Relaxed structures from a DFT study of the hcp Ru(0001) / 3 atomic planes of N-terminated rock-salt TiN(111) / hcp Ru(0001) junction

They can include metastable forms and reference structures, such as a clean host or a free molecule. Learned potentials proposed many of the starting structures, and made any amorphous part.

The stack (N14Ru90Ti7), relaxed in r2SCAN under constraints:
111
Lattice="8.0479 0 0 -4.024 6.9697 0 0 0 36" pbc="T T F"
Ru 0 1.549 6.5
Ru 2.683 1.549 6.5
Ru 5.365 1.549 6.5
Ru -1.341 3.872 6.5
Ru 1.341 3.872 6.5
Ru 4.024 3.872 6.5
Ru -2.683 6.195 6.5
Ru 0 6.195 6.5
Ru 2.683 6.195 6.5
Ru 0 0 8.64
Ru 2.683 0 8.64
Ru 5.365 0 8.64
Ru -1.341 2.323 8.64
Ru 1.341 2.323 8.64
Ru 4.024 2.323 8.64
Ru -2.683 4.646 8.64
Ru 0 4.646 8.64
Ru 2.683 4.646 8.64
Ru 0.002 1.549 10.797
Ru 2.686 1.546 10.763
Ru 5.365 1.554 10.79
Ru -1.341 3.879 10.788
Ru 1.343 3.87 10.769
Ru 4.029 3.88 10.771
Ru -2.681 6.204 10.76
Ru -0.007 6.196 10.762
Ru 2.681 6.199 10.772
Ru 2.679 0 12.911
Ru -1.334 2.33 12.923
Ru 1.35 2.325 12.949
Ru 4.007 2.358 12.93
Ru 0.029 4.633 12.935
Ru 2.682 4.646 12.88
Ru -2.691 4.66 12.94
Ru 1.334 6.957 12.927
Ru 4.003 6.952 12.948
Ru 2.749 1.521 14.998
Ru 5.373 1.511 14.956
Ru 0.004 1.597 15.046
Ru -1.401 3.881 14.994
Ru -0.071 6.154 15.002
Ru -2.691 6.27 15.012
Ru 1.33 3.832 15.105
Ru 4.076 3.892 15.123
Ru 2.638 6.224 15.097
N 2.679 4.636 16.381
N 6.356 0.669 16.614
N 0.526 2.77 16.729
N 5.519 3.77 16.772
N 3.25 1.656 16.949
N -0.252 5.705 16.955
N -2.956 6.628 16.978
Ti 4.659 0.375 17.594
Ti -1.28 2.374 17.641
Ti 1.519 1.394 17.785
Ti 3.971 3.204 17.917
Ti 0.895 4.455 17.893
Ti -1.917 5.328 18.018
Ti 3.391 6.44 18.066
N -0.207 1.172 18.833
N 5.116 1.937 18.789
N 1.61 6.053 18.811
N 4.348 4.908 19.026
N -0.611 4.018 19.07
N 2.199 3.032 19.199
N -1.695 6.916 19.466
Ru 0.88 3.726 20.624
Ru 3.542 3.817 20.595
Ru -3.15 6.057 20.643
Ru 2.253 1.531 20.667
Ru -0.376 6.121 20.705
Ru -0.455 1.409 20.781
Ru 4.973 1.506 20.751
Ru -1.728 3.725 20.757
Ru 2.188 6.124 20.757
Ru 0.911 2.223 22.809
Ru 3.58 2.233 22.802
Ru 2.243 4.539 22.813
Ru -0.453 4.561 22.829
Ru 4.94 4.564 22.817
Ru -1.759 6.869 22.84
Ru 0.901 6.876 22.828
Ru 3.615 6.858 22.818
Ru 6.263 2.234 22.851
Ru 0.91 3.779 24.943
Ru 3.595 3.78 24.937
Ru -0.431 1.45 24.989
Ru 2.251 1.456 24.954
Ru 4.936 1.458 24.991
Ru -1.768 3.775 25.002
Ru -3.116 6.1 24.978
Ru -0.426 6.109 24.988
Ru 2.251 6.105 24.972
Ru 0.911 2.225 27.106
Ru 3.594 2.225 27.106
Ru 6.276 2.225 27.106
Ru -0.43 4.548 27.106
Ru 2.252 4.548 27.106
Ru 4.935 4.548 27.106
Ru -1.772 6.871 27.106
Ru 0.911 6.871 27.106
Ru 3.594 6.871 27.106
Ru -0.43 1.45 29.246
Ru 2.252 1.45 29.246
Ru 4.935 1.45 29.246
Ru -1.772 3.774 29.246
Ru 0.911 3.774 29.246
Ru 3.594 3.774 29.246
Ru -3.113 6.097 29.246
Ru -0.43 6.097 29.246
Ru 2.252 6.097 29.246

The stack (N14Ru90Ti7), relaxed in r2SCAN under constraints:
111
Lattice="8.0479 0 0 -4.024 6.9697 0 0 0 36" pbc="T T F"
Ru 0 1.549 6.5
Ru 2.683 1.549 6.5
Ru 5.365 1.549 6.5
Ru -1.341 3.872 6.5
Ru 1.341 3.872 6.5
Ru 4.024 3.872 6.5
Ru -2.683 6.195 6.5
Ru 0 6.195 6.5
Ru 2.683 6.195 6.5
Ru 0 0 8.64
Ru 2.683 0 8.64
Ru 5.365 0 8.64
Ru -1.341 2.323 8.64
Ru 1.341 2.323 8.64
Ru 4.024 2.323 8.64
Ru -2.683 4.646 8.64
Ru 0 4.646 8.64
Ru 2.683 4.646 8.64
Ru 4.024 3.878 10.744
Ru -0.001 1.55 10.792
Ru 2.686 1.548 10.77
Ru 5.363 1.551 10.809
Ru -1.344 3.874 10.754
Ru 1.333 3.876 10.759
Ru -2.677 6.2 10.761
Ru -0.002 6.195 10.774
Ru 2.683 6.199 10.803
Ru 0.004 0.007 12.939
Ru 2.69 0.028 12.934
Ru 5.381 0.001 12.938
Ru 1.342 2.339 12.907
Ru 4.011 2.32 12.929
Ru 6.711 2.312 12.945
Ru 0.003 4.645 12.916
Ru 2.685 4.63 12.91
Ru 5.368 4.632 12.891
Ru -1.4 3.886 14.99
Ru 1.303 3.912 15.026
Ru 4.037 3.941 14.98
Ru 0.015 6.13 15.003
Ru -2.633 6.202 14.968
Ru -0.06 1.519 15.083
Ru 2.748 1.54 15.102
Ru 2.742 6.199 15.124
Ru 5.364 1.497 15.155
N 1.278 2.385 16.279
N 6.716 0.724 16.551
N 4.019 1.657 16.725
N 3.258 4.79 16.694
N -2.514 6.6 16.907
N -1.797 3.8 16.955
N 0.351 5.682 16.969
Ti 3.186 0.085 17.704
Ti 2.747 2.991 17.708
Ti 5.688 2.182 17.839
Ti 4.943 5.002 17.904
Ti 2.088 5.878 17.876
Ti 0.437 0.972 17.985
Ti -0.287 4.22 18.233
N 2.167 1.461 18.784
N -0.661 2.34 18.808
N 1.595 4.234 18.79
N 4.449 3.264 18.96
N 3.772 6.359 19.004
N -1.443 5.546 19.204
N 5.127 0.333 19.358
Ru 5.076 1.905 20.627
Ru -2.936 6.441 20.572
Ru 2.488 6.517 20.635
Ru 2.382 1.826 20.744
Ru -0.239 6.455 20.651
Ru -0.256 1.935 20.751
Ru 1.164 4.146 20.752
Ru 3.79 4.121 20.753
Ru -1.543 4.2 20.814
Ru 2.461 0.298 22.795
Ru 7.801 0.316 22.798
Ru 1.099 2.626 22.837
Ru 3.771 2.627 22.809
Ru 6.444 2.603 22.824
Ru -0.23 4.962 22.828
Ru 2.44 4.998 22.81
Ru 5.107 4.97 22.82
Ru 5.126 0.315 22.862
Ru -2.926 6.514 24.939
Ru -0.241 1.869 24.99
Ru 2.432 1.863 24.989
Ru 5.111 1.866 24.974
Ru -1.589 4.187 24.955
Ru 1.101 4.182 24.981
Ru 3.774 4.186 24.963
Ru -0.245 6.512 24.972
Ru 2.442 6.513 24.98
Ru 2.437 0.312 27.105
Ru 5.119 0.312 27.105
Ru 7.802 0.312 27.105
Ru 1.095 2.635 27.105
Ru 3.778 2.635 27.105
Ru 6.461 2.635 27.105
Ru -0.246 4.958 27.105
Ru 2.437 4.958 27.105
Ru 5.119 4.958 27.105
Ru -0.246 1.86 29.245
Ru 2.437 1.86 29.245
Ru 5.119 1.86 29.245
Ru -1.587 4.184 29.245
Ru 1.095 4.184 29.245
Ru 3.778 4.184 29.245
Ru -2.928 6.507 29.245
Ru -0.246 6.507 29.245
Ru 2.437 6.507 29.245

The stack (N14Ru90Ti7), relaxed in r2SCAN under constraints:
111
Lattice="8.0479 0 0 -4.024 6.9697 0 0 0 36" pbc="T T F"
Ru 0 1.549 6.5
Ru 2.683 1.549 6.5
Ru 5.365 1.549 6.5
Ru -1.341 3.872 6.5
Ru 1.341 3.872 6.5
Ru 4.024 3.872 6.5
Ru -2.683 6.195 6.5
Ru 0 6.195 6.5
Ru 2.683 6.195 6.5
Ru 0 0 8.64
Ru 2.683 0 8.64
Ru 5.365 0 8.64
Ru -1.341 2.323 8.64
Ru 1.341 2.323 8.64
Ru 4.024 2.323 8.64
Ru -2.683 4.646 8.64
Ru 0 4.646 8.64
Ru 2.683 4.646 8.64
Ru 0.001 1.55 10.771
Ru 2.685 1.557 10.771
Ru 5.366 1.556 10.794
Ru -1.346 3.874 10.763
Ru 1.335 3.877 10.772
Ru 4.027 3.882 10.764
Ru -2.677 6.193 10.762
Ru -0.003 6.197 10.787
Ru 2.684 6.199 10.789
Ru 0.021 0.007 12.928
Ru 2.682 0.037 12.937
Ru 5.358 0.005 12.917
Ru -1.312 2.318 12.948
Ru 1.344 2.329 12.882
Ru 4.015 2.338 12.946
Ru -0.005 4.637 12.943
Ru 2.663 4.621 12.935
Ru -2.68 4.652 12.914
Ru 5.316 1.548 15.007
Ru -1.398 3.826 15.01
Ru 4.021 3.949 15.004
Ru 0.03 6.148 14.99
Ru -2.605 6.161 15.012
Ru 2.712 6.234 14.953
Ru 0.009 1.502 15.096
Ru 2.729 1.562 15.112
Ru 1.302 3.913 15.132
N 1.364 2.328 16.396
N 7.032 0.508 16.622
N 4.045 1.363 16.749
N 0.685 5.224 16.776
N -1.56 3.418 16.979
N 3.671 4.31 16.959
N -2.103 6.246 16.969
Ti 5.375 0.036 17.539
Ti 4.087 6.16 17.62
Ti 4.74 2.914 17.778
Ti 2.391 0.9 17.933
Ti 1.955 4.171 17.913
Ti -0.984 4.963 18.01
Ti -0.561 2.053 18.084
N 0.655 0.719 18.801
N 5.79 1.519 18.816
N 2.466 5.797 18.788
N 0.317 3.65 19.042
N 3.032 2.713 19.188
N -0.703 6.687 19.282
N -2.405 4.327 19.448
Ru 1.696 3.476 20.597
Ru 3.089 1.255 20.659
Ru -0.926 3.516 20.652
Ru 4.327 3.515 20.667
Ru -2.324 5.9 20.654
Ru 0.435 5.907 20.744
Ru 3 5.88 20.744
Ru 0.373 1.157 20.758
Ru 5.78 1.223 20.772
Ru -0.964 2.021 22.82
Ru 1.726 1.992 22.815
Ru 4.402 1.999 22.807
Ru -2.309 4.336 22.835
Ru 0.361 4.319 22.82
Ru 3.059 4.31 22.806
Ru -3.631 6.624 22.816
Ru -0.955 6.616 22.828
Ru 1.725 6.63 22.845
Ru 3.061 1.222 24.944
Ru 1.716 3.545 24.936
Ru 4.402 3.547 24.948
Ru 0.374 1.219 24.978
Ru 5.748 1.226 24.99
Ru -0.962 3.543 24.982
Ru -2.311 5.871 24.984
Ru 0.38 5.874 25.002
Ru 3.06 5.871 24.986
Ru -0.963 1.994 27.105
Ru 1.72 1.994 27.105
Ru 4.403 1.994 27.105
Ru -2.304 4.318 27.105
Ru 0.379 4.318 27.105
Ru 3.061 4.318 27.105
Ru -3.645 6.641 27.105
Ru -0.963 6.641 27.105
Ru 1.72 6.641 27.105
Ru 0.379 1.22 29.245
Ru 3.061 1.22 29.245
Ru 5.744 1.22 29.245
Ru -0.963 3.543 29.245
Ru 1.72 3.543 29.245
Ru 4.403 3.543 29.245
Ru -2.304 5.866 29.245
Ru 0.379 5.866 29.245
Ru 3.061 5.866 29.245

The stack (N14Ru89Ti7), relaxed in r2SCAN under constraints:
110
Lattice="8.0479 0 0 -4.024 6.9697 0 0 0 36" pbc="T T F"
Ru 0 1.549 6.5
Ru 2.683 1.549 6.5
Ru 5.365 1.549 6.5
Ru -1.341 3.872 6.5
Ru 1.341 3.872 6.5
Ru 4.024 3.872 6.5
Ru -2.683 6.195 6.5
Ru 0 6.195 6.5
Ru 2.683 6.195 6.5
Ru 0 0 8.64
Ru 2.683 0 8.64
Ru 5.365 0 8.64
Ru -1.341 2.323 8.64
Ru 1.341 2.323 8.64
Ru 4.024 2.323 8.64
Ru -2.683 4.646 8.64
Ru 0 4.646 8.64
Ru 2.683 4.646 8.64
Ru 2.68 1.548 10.781
Ru 5.366 1.544 10.761
Ru 0.005 1.555 10.763
Ru -1.346 3.879 10.771
Ru 1.337 3.88 10.764
Ru 4.023 3.873 10.751
Ru -2.686 6.199 10.816
Ru -0.004 6.194 10.794
Ru 2.691 6.196 10.757
Ru 5.368 0.005 12.915
Ru 1.335 2.332 12.912
Ru 4.053 2.303 12.891
Ru 6.702 2.327 12.877
Ru -0.043 4.644 12.942
Ru 2.682 4.649 12.883
Ru 5.351 4.661 12.935
Ru -1.359 6.95 12.934
Ru 0.023 0.019 12.956
Ru 2.603 1.562 14.965
Ru 3.928 3.767 14.954
Ru 1.339 3.949 14.983
Ru 2.733 6.156 14.959
Ru 5.332 1.506 15.086
Ru 0.017 1.635 15.084
Ru -1.403 3.857 15.094
Ru 0.004 6.217 15.079
N 6.689 2.299 16.41
N -1.483 5.367 16.449
N 4.628 0.458 16.724
N 1.584 1.387 16.72
N 3.38 6.295 16.834
N 3.858 3.347 16.914
N 1.198 4.284 16.945
Ti 4.815 5.012 17.342
Ti -1.196 6.933 17.526
Ti 1.622 6.062 17.728
Ti 0.077 0.813 17.881
Ti 5.084 2.172 17.873
Ti 2.219 2.998 17.989
Ti -0.494 4.1 18.017
N 5.762 3.785 18.684
N -2.824 6.493 18.697
N -0.104 5.825 18.771
N 0.432 2.528 18.997
N 6.31 0.654 19.13
N 3.567 1.924 19.24
N 2.367 4.562 19.41
Ru -0.428 1.449 20.542
Ru 5.008 1.354 20.597
Ru 0.919 3.702 20.597
Ru 3.687 3.716 20.606
Ru 2.321 6.121 20.613
Ru 2.314 1.337 20.692
Ru -1.776 3.768 20.666
Ru -0.39 6.012 20.715
Ru -3.01 6.093 20.678
Ru 4.971 4.498 22.746
Ru 0.968 6.815 22.75
Ru 3.641 6.827 22.746
Ru 0.973 2.188 22.765
Ru 3.622 2.178 22.772
Ru 6.321 2.173 22.751
Ru -0.36 4.484 22.757
Ru 2.323 4.49 22.783
Ru -1.732 6.823 22.788
Ru -0.378 1.404 24.876
Ru 2.308 1.396 24.945
Ru 4.987 1.402 24.885
Ru -1.722 3.729 24.914
Ru 0.96 3.725 24.923
Ru 3.653 3.73 24.924
Ru -3.058 6.046 24.926
Ru -0.378 6.042 24.931
Ru 2.307 6.047 24.889
Ru 0.964 2.17 27.045
Ru 3.646 2.17 27.045
Ru 6.329 2.17 27.045
Ru -0.377 4.494 27.045
Ru 2.305 4.494 27.045
Ru 4.988 4.494 27.045
Ru -1.719 6.817 27.045
Ru 0.964 6.817 27.045
Ru 3.646 6.817 27.045
Ru -0.377 1.396 29.185
Ru 2.305 1.396 29.185
Ru 4.988 1.396 29.185
Ru -1.719 3.719 29.185
Ru 0.964 3.719 29.185
Ru 3.646 3.719 29.185
Ru -3.06 6.042 29.185
Ru -0.377 6.042 29.185
Ru 2.305 6.042 29.185

One of the parted halves (N14Ru45Ti7), relaxed in r2SCAN with the first 18 atoms held:
66
Lattice="8.0479 0 0 -4.024 6.9697 0 0 0 36" pbc="T T F"
Ru 0 1.549 6.5
Ru 2.683 1.549 6.5
Ru 5.365 1.549 6.5
Ru -1.341 3.872 6.5
Ru 1.341 3.872 6.5
Ru 4.024 3.872 6.5
Ru -2.683 6.195 6.5
Ru 0 6.195 6.5
Ru 2.683 6.195 6.5
Ru 0 0 8.64
Ru 2.683 0 8.64
Ru 5.365 0 8.64
Ru -1.341 2.323 8.64
Ru 1.341 2.323 8.64
Ru 4.024 2.323 8.64
Ru -2.683 4.646 8.64
Ru 0 4.646 8.64
Ru 2.683 4.646 8.64
Ru -0.001 1.55 10.735
Ru 2.685 1.551 10.734
Ru 1.341 3.878 10.736
Ru 5.366 1.562 10.776
Ru -1.346 3.879 10.768
Ru 4.031 3.878 10.769
Ru -2.683 6.191 10.769
Ru -0.008 6.192 10.777
Ru 2.692 6.192 10.777
Ru 5.366 0.003 12.838
Ru 1.342 2.326 12.819
Ru 2.689 0.017 12.901
Ru 8.037 0.012 12.892
Ru -1.332 2.316 12.901
Ru 4.024 2.312 12.892
Ru 2.67 4.644 12.903
Ru 0.013 4.653 12.894
Ru -2.682 4.648 12.969
Ru 0.006 1.559 15.062
Ru 2.676 1.558 15.062
Ru 1.343 3.873 15.062
Ru 5.381 1.619 15.197
Ru -1.369 3.897 15.21
Ru 4.054 3.893 15.211
Ru -2.684 6.169 15.208
Ru -0.066 6.181 15.194
Ru 2.735 6.157 15.194
N 3.975 0.839 16.405
N 6.785 0.794 16.407
N 1.342 2.33 16.368
N 1.316 5.355 16.404
N 5.382 3.114 16.491
N -1.359 5.436 16.491
N 4.026 5.407 16.49
Ti 2.573 1.077 17.893
Ti -0.361 1.892 17.895
Ti 1.812 4.025 17.893
Ti 5.365 0.007 17.989
Ti 4.899 2.98 18.442
Ti -0.999 5.088 18.443
Ti 4.149 5.896 18.442
N 0.809 0.653 18.58
N 3.062 2.709 18.579
N 0.155 3.632 18.578
N 6.036 1.58 18.844
N 2.369 5.61 18.843
N -0.356 6.772 18.844
N -2.682 4.654 19.158

One of the parted halves (Ru45), relaxed in r2SCAN with the first 18 atoms held:
45
Lattice="8.0479 0 0 -4.024 6.9697 0 0 0 36" pbc="T T F"
Ru -0.963 1.994 27.105
Ru 1.72 1.994 27.105
Ru 4.403 1.994 27.105
Ru -2.304 4.318 27.105
Ru 0.379 4.318 27.105
Ru 3.061 4.318 27.105
Ru -3.645 6.641 27.105
Ru -0.963 6.641 27.105
Ru 1.72 6.641 27.105
Ru 0.379 1.22 29.245
Ru 3.061 1.22 29.245
Ru 5.744 1.22 29.245
Ru -0.963 3.543 29.245
Ru 1.72 3.543 29.245
Ru 4.403 3.543 29.245
Ru -2.304 5.866 29.245
Ru 0.379 5.866 29.245
Ru 3.061 5.866 29.245
Ru 0.378 1.223 20.747
Ru 3.061 1.223 20.747
Ru 5.744 1.223 20.747
Ru -0.963 3.546 20.747
Ru 1.72 3.546 20.747
Ru 4.403 3.546 20.747
Ru -2.304 5.869 20.747
Ru 0.379 5.869 20.747
Ru 3.061 5.869 20.747
Ru -0.963 1.995 22.81
Ru 1.72 1.995 22.81
Ru 4.403 1.995 22.81
Ru -2.304 4.319 22.81
Ru 0.379 4.319 22.81
Ru 3.061 4.319 22.81
Ru -3.645 6.642 22.81
Ru -0.963 6.642 22.81
Ru 1.72 6.642 22.81
Ru 0.379 1.225 24.966
Ru 3.061 1.225 24.966
Ru 5.744 1.225 24.965
Ru -0.963 3.548 24.965
Ru 1.72 3.548 24.966
Ru 4.403 3.548 24.966
Ru -2.304 5.872 24.966
Ru 0.379 5.872 24.966
Ru 3.061 5.872 24.965
